Relaxed structures: Pm-3m TbMg(110) on R-3c Ga2O3(01-12)

4 cells of TbMg(110) on 3 of Ga2O3(01-12), with [1-10] along [01-1-1]; the film is strained by −0.7% and −1.3% in the plane and +0.6% along its normal. The learned potential PET-MAD placed the film on the substrate, for up to three pairs of terminations. DFT then relaxed up to 6 Å on each side of the interface, with the rest of the substrate held and the rest of the film rigid, and the same atoms of each slab alone.

The strained slab of Pm-3m TbMg(110) alone (20 Mg and 20 Tb atoms), relaxed in r2SCAN+rVV10:
40
Lattice="0 5.3197 0 -14.9564 0 0 0 0 24" pbc="T T F"
Mg -13.967 2.819 6.471
Mg -10.228 2.819 6.471
Mg -6.489 2.819 6.471
Mg -2.75 2.819 6.471
Tb -12.098 0.16 6.823
Tb -8.359 0.16 6.823
Tb -4.619 0.16 6.823
Tb -0.88 0.16 6.823
Tb -12.098 2.821 9.216
Tb -8.359 2.821 9.216
Tb -4.62 2.821 9.216
Tb -0.881 2.821 9.216
Mg -13.967 0.161 9.404
Mg -10.228 0.161 9.404
Mg -6.489 0.161 9.404
Mg -2.75 0.161 9.404
Tb -12.098 0.162 12.003
Tb -8.359 0.162 12.003
Tb -4.619 0.162 12.003
Tb -0.88 0.162 12.003
Mg -13.967 2.822 12.003
Mg -10.228 2.822 12.003
Mg -6.489 2.822 12.003
Mg -2.75 2.822 12.003
Mg -13.968 0.162 14.648
Mg -10.229 0.162 14.648
Mg -6.49 0.162 14.648
Mg -2.751 0.162 14.648
Tb -12.102 2.821 14.739
Tb -8.363 2.821 14.739
Tb -4.624 2.821 14.739
Tb -0.885 2.821 14.739
Tb -12.098 0.152 17.27
Tb -8.359 0.152 17.27
Tb -4.62 0.152 17.27
Tb -0.88 0.152 17.27
Mg -13.969 2.812 17.431
Mg -10.229 2.812 17.431
Mg -6.49 2.812 17.431
Mg -2.751 2.812 17.431
